Relaxed structures: Fm-3m Cu(110) on Pa-3 PtAs2(110)

11 cells of Cu(110) on 2 of PtAs2(110), with [3-3-2] along [1-10]; the film is strained by +1.3% and +1.3% in the plane and −0.7% along its normal. The learned potential PET-MAD placed the film on the substrate, for up to three pairs of terminations. DFT then relaxed up to 6 Å on each side of the interface, with the rest of the substrate held and the rest of the film rigid, and the same atoms of each slab alone.

The interface (As88Cu110Pt44), relaxed in r2SCAN+rVV10:
242
Lattice="0 8.4793 0 -11.9915 0 0 0 0 50.4" pbc="T T F"
As -8.218 0.871 7.65
As -2.222 0.871 7.65
As -9.724 5.168 8.464
As -3.728 5.168 8.464
Pt -6.136 0.208 8.747
Pt -0.14 0.208 8.747
As -8.205 3.196 8.695
As -2.21 3.196 8.695
Pt -11.934 4.231 8.778
Pt -5.939 4.231 8.778
As -9.73 0.057 9.457
As -3.734 0.057 9.457
As -6.717 6.431 9.566
As -0.721 6.431 9.566
Pt -8.994 6.35 10.615
Pt -2.998 6.35 10.615
As -11.252 3.08 10.747
As -5.256 3.08 10.747
As -6.723 1.182 10.843
As -0.727 1.182 10.843
Pt -9.004 2.118 10.827
Pt -3.008 2.118 10.827
As -11.316 6.37 11.608
As -5.321 6.37 11.608
As -8.309 4.28 11.858
As -2.314 4.28 11.858
Pt -5.999 4.26 12.827
Pt -0.003 4.26 12.827
As -8.305 7.456 12.809
As -2.309 7.456 12.809
As -9.693 0.934 12.875
As -3.698 0.934 12.875
Pt -5.996 8.452 12.858
Pt -0.001 8.452 12.858
As -9.691 4.24 13.828
As -3.695 4.24 13.828
As -6.693 2.12 13.975
As -0.697 2.12 13.975
Pt -8.994 2.12 14.961
Pt -2.998 2.12 14.961
As -6.693 5.373 14.961
As -0.697 5.373 14.961
Pt -8.994 6.359 14.961
Pt -2.998 6.359 14.961
As -11.294 7.346 14.961
As -5.299 7.346 14.961
As -11.294 2.12 15.947
As -5.299 2.12 15.947
As -8.296 0 16.095
As -2.301 0 16.095
Pt -5.996 0 17.081
Pt 0 0 17.081
As -8.296 3.254 17.081
As -2.301 3.254 17.081
Pt -5.996 4.24 17.081
Pt 0 4.24 17.081
As -9.691 5.226 17.081
As -3.695 5.226 17.081
As -9.691 0 18.067
As -3.695 0 18.067
As -6.693 6.359 18.215
As -0.697 6.359 18.215
As -6.693 1.134 19.201
As -0.697 1.134 19.201
Pt -8.994 2.12 19.201
Pt -2.998 2.12 19.201
As -11.294 3.106 19.201
As -5.299 3.106 19.201
Pt -8.994 6.359 19.201
Pt -2.998 6.359 19.201
As -11.294 6.359 20.187
As -5.299 6.359 20.187
As -8.296 4.24 20.335
As -2.301 4.24 20.335
Pt -5.996 0 21.321
Pt 0 0 21.321
As -9.691 0.986 21.321
As -3.695 0.986 21.321
Pt -5.996 4.24 21.321
Pt 0 4.24 21.321
As -8.296 7.493 21.321
As -2.301 7.493 21.321
As -9.691 4.24 22.307
As -3.695 4.24 22.307
As -6.693 2.12 22.455
As -0.697 2.12 22.455
Pt -8.994 2.12 23.441
Pt -2.998 2.12 23.441
As -6.693 5.373 23.441
As -0.697 5.373 23.441
Pt -8.994 6.359 23.441
Pt -2.998 6.359 23.441
As -11.294 7.346 23.441
As -5.299 7.346 23.441
As -11.294 2.12 24.427
As -5.299 2.12 24.427
As -8.296 0 24.575
As -2.301 0 24.575
Pt -6 4.241 25.532
Pt -0.007 0.008 25.556
As -8.305 3.265 25.569
As -2.3 3.26 25.556
Pt -0.002 4.243 25.568
As -9.698 5.228 25.558
As -3.699 5.216 25.559
Pt -6 8.465 25.552
As -9.703 0.019 26.535
As -3.695 8.435 26.541
As -0.701 6.344 26.717
As -6.694 6.354 26.694
As -5.303 3.084 27.599
As -6.716 1.142 27.664
As -0.726 1.174 27.663
Pt -9.047 2.15 27.681
Pt -3.005 2.098 27.65
As -11.323 3.153 27.747
Pt -2.999 6.295 27.707
Pt -9.006 6.381 27.66
As -11.261 6.306 28.686
As -5.287 6.351 28.687
As -2.26 4.168 28.925
As -8.393 4.294 28.945
Pt -6.079 4.225 29.613
Pt -0.078 8.378 29.613
As -3.726 0.886 29.738
Pt -6.022 8.451 29.748
As -9.851 0.974 29.793
As -2.318 7.386 29.849
As -8.316 7.536 29.789
Cu -7.616 2.136 29.937
Pt -11.949 4.307 29.925
As -3.993 3.822 30.766
As -9.727 4.468 31.207
Cu -10.876 2.274 31.565
Cu -0.914 6.301 31.562
Cu -1.825 3.926 31.68
Cu -4.295 7.769 31.684
Cu -7.529 0.63 31.806
Cu -3.194 1.728 31.829
Cu -6.38 2.955 31.831
Cu -5.41 5.529 31.758
Cu -8.715 6.646 31.857
Cu -11.847 0.048 32.005
Cu -8.667 2.68 32.793
Cu -11.802 4.26 32.844
Cu -3.138 5.811 32.827
Cu -2.109 8.15 32.905
Cu -9.684 0.345 32.99
Cu -5.354 1.097 33.008
Cu -0.978 1.958 32.968
Cu -7.466 4.907 32.992
Cu -10.841 6.543 32.988
Cu -6.459 7.296 32.972
Cu -4.259 3.535 33.108
Cu -9.681 4.623 34.141
Cu -1.006 6.167 34.122
Cu -7.545 0.785 34.222
Cu -3.166 1.536 34.24
Cu -10.797 2.296 34.152
Cu -2.038 3.866 34.178
Cu -5.355 5.422 34.235
Cu -8.608 6.928 34.246
Cu -4.242 7.677 34.172
Cu -6.44 3.04 34.251
Cu -11.903 8.473 34.314
Cu -8.635 2.703 35.401
Cu -11.863 4.24 35.39
Cu -3.164 5.757 35.403
Cu -2.092 8.067 35.449
Cu -9.715 0.382 35.472
Cu -5.335 1.135 35.474
Cu -0.992 1.927 35.465
Cu -4.253 3.462 35.505
Cu -7.526 5.003 35.465
Cu -10.797 6.533 35.451
Cu -6.435 7.338 35.466
Cu -7.539 0.777 36.693
Cu -3.161 1.523 36.711
Cu -10.8 2.308 36.678
Cu -6.451 3.072 36.715
Cu -2.066 3.85 36.681
Cu -9.706 4.612 36.675
Cu -5.346 5.393 36.706
Cu -0.988 6.15 36.669
Cu -8.616 6.934 36.71
Cu -4.253 7.687 36.683
Cu -11.897 8.463 36.727
Cu -9.709 0.376 37.947
Cu -5.349 1.147 37.947
Cu -0.988 1.917 37.947
Cu -8.619 2.688 37.947
Cu -4.259 3.459 37.947
Cu -11.889 4.23 37.947
Cu -7.529 5.001 37.947
Cu -3.168 5.772 37.947
Cu -10.799 6.543 37.947
Cu -6.439 7.313 37.947
Cu -2.078 8.084 37.947
Cu -7.529 0.761 39.174
Cu -3.168 1.532 39.174
Cu -10.799 2.303 39.174
Cu -6.439 3.073 39.174
Cu -2.078 3.844 39.174
Cu -9.709 4.615 39.174
Cu -5.348 5.386 39.174
Cu -0.988 6.157 39.174
Cu -8.619 6.928 39.174
Cu -4.258 7.699 39.174
Cu -11.889 8.469 39.174
Cu -9.709 0.375 40.395
Cu -5.348 1.146 40.395
Cu -0.988 1.917 40.395
Cu -8.619 2.688 40.395
Cu -4.258 3.459 40.395
Cu -11.889 4.229 40.395
Cu -7.529 5 40.395
Cu -3.168 5.771 40.395
Cu -10.799 6.542 40.395
Cu -6.439 7.313 40.395
Cu -2.078 8.084 40.395
Cu -7.527 0.758 41.691
Cu -3.166 1.529 41.691
Cu -10.797 2.299 41.691
Cu -6.437 3.07 41.691
Cu -2.076 3.841 41.691
Cu -9.707 4.612 41.691
Cu -5.347 5.383 41.691
Cu -0.986 6.154 41.691
Cu -8.617 6.925 41.691
Cu -4.257 7.695 41.691
Cu -11.887 8.466 41.691
Cu -9.706 0.372 42.801
Cu -5.346 1.143 42.801
Cu -0.985 1.914 42.801
Cu -8.616 2.685 42.801
Cu -4.256 3.455 42.801
Cu -11.887 4.226 42.801
Cu -7.526 4.997 42.801
Cu -3.166 5.768 42.801
Cu -10.797 6.539 42.801
Cu -6.436 7.31 42.801
Cu -2.075 8.081 42.801

The strained slab of Fm-3m Cu(110) alone (Cu110), relaxed in r2SCAN+rVV10:
110
Lattice="0 8.4793 0 -11.9915 0 0 0 0 24" pbc="T T F"
Cu -7.548 0.756 6.493
Cu -3.186 1.526 6.493
Cu -10.816 2.297 6.493
Cu -6.458 3.068 6.493
Cu -2.097 3.839 6.493
Cu -9.726 4.61 6.494
Cu -5.365 5.38 6.493
Cu -1.008 6.152 6.494
Cu -8.637 6.923 6.493
Cu -4.274 7.693 6.494
Cu -11.907 8.464 6.494
Cu -9.727 0.37 7.6
Cu -5.367 1.141 7.598
Cu -1.005 1.913 7.598
Cu -8.637 2.683 7.6
Cu -4.277 3.453 7.599
Cu -11.907 4.225 7.598
Cu -7.546 4.996 7.599
Cu -3.186 5.766 7.601
Cu -10.817 6.537 7.599
Cu -6.456 7.308 7.598
Cu -2.095 8.079 7.6
Cu -7.545 0.756 8.904
Cu -3.185 1.527 8.903
Cu -10.818 2.298 8.904
Cu -6.456 3.069 8.903
Cu -2.095 3.84 8.904
Cu -9.727 4.61 8.904
Cu -5.366 5.382 8.904
Cu -1.004 6.152 8.904
Cu -8.636 6.922 8.904
Cu -4.277 7.694 8.904
Cu -11.907 8.465 8.904
Cu -9.726 0.37 10.125
Cu -5.366 1.142 10.125
Cu -1.006 1.912 10.125
Cu -8.637 2.682 10.125
Cu -4.275 3.454 10.125
Cu -11.906 4.225 10.125
Cu -7.546 4.995 10.125
Cu -3.185 5.767 10.126
Cu -10.816 6.537 10.125
Cu -6.456 7.308 10.125
Cu -2.096 8.079 10.126
Cu -7.546 0.755 11.37
Cu -3.186 1.526 11.37
Cu -10.817 2.297 11.37
Cu -6.456 3.068 11.37
Cu -2.096 3.838 11.37
Cu -9.727 4.609 11.371
Cu -5.366 5.38 11.37
Cu -1.005 6.151 11.37
Cu -8.637 6.922 11.37
Cu -4.276 7.693 11.37
Cu -11.907 8.464 11.37
Cu -9.727 0.369 12.618
Cu -5.367 1.14 12.618
Cu -1.006 1.911 12.618
Cu -8.637 2.682 12.618
Cu -4.276 3.452 12.618
Cu -11.907 4.223 12.618
Cu -7.547 4.994 12.618
Cu -3.186 5.765 12.618
Cu -10.817 6.536 12.618
Cu -6.457 7.307 12.618
Cu -2.096 8.077 12.618
Cu -7.546 0.754 13.845
Cu -3.186 1.525 13.845
Cu -10.817 2.296 13.845
Cu -6.456 3.067 13.845
Cu -2.096 3.837 13.845
Cu -9.727 4.608 13.845
Cu -5.366 5.379 13.845
Cu -1.006 6.15 13.845
Cu -8.637 6.921 13.845
Cu -4.276 7.692 13.845
Cu -11.907 8.463 13.845
Cu -9.727 0.368 15.067
Cu -5.366 1.139 15.067
Cu -1.006 1.91 15.067
Cu -8.637 2.681 15.067
Cu -4.276 3.452 15.067
Cu -11.907 4.223 15.067
Cu -7.547 4.994 15.067
Cu -3.186 5.764 15.067
Cu -10.817 6.535 15.067
Cu -6.456 7.306 15.067
Cu -2.096 8.077 15.067
Cu -7.545 0.751 16.362
Cu -3.184 1.522 16.362
Cu -10.815 2.293 16.362
Cu -6.455 3.064 16.362
Cu -2.094 3.834 16.362
Cu -9.725 4.605 16.362
Cu -5.364 5.376 16.362
Cu -1.004 6.147 16.362
Cu -8.635 6.918 16.362
Cu -4.274 7.689 16.362
Cu -11.905 8.46 16.362
Cu -9.724 0.365 17.473
Cu -5.364 1.136 17.473
Cu -1.003 1.907 17.473
Cu -8.634 2.678 17.473
Cu -4.273 3.449 17.473
Cu -11.904 4.22 17.473
Cu -7.544 4.99 17.473
Cu -3.183 5.761 17.473
Cu -10.814 6.532 17.473
Cu -6.454 7.303 17.473
Cu -2.093 8.074 17.473
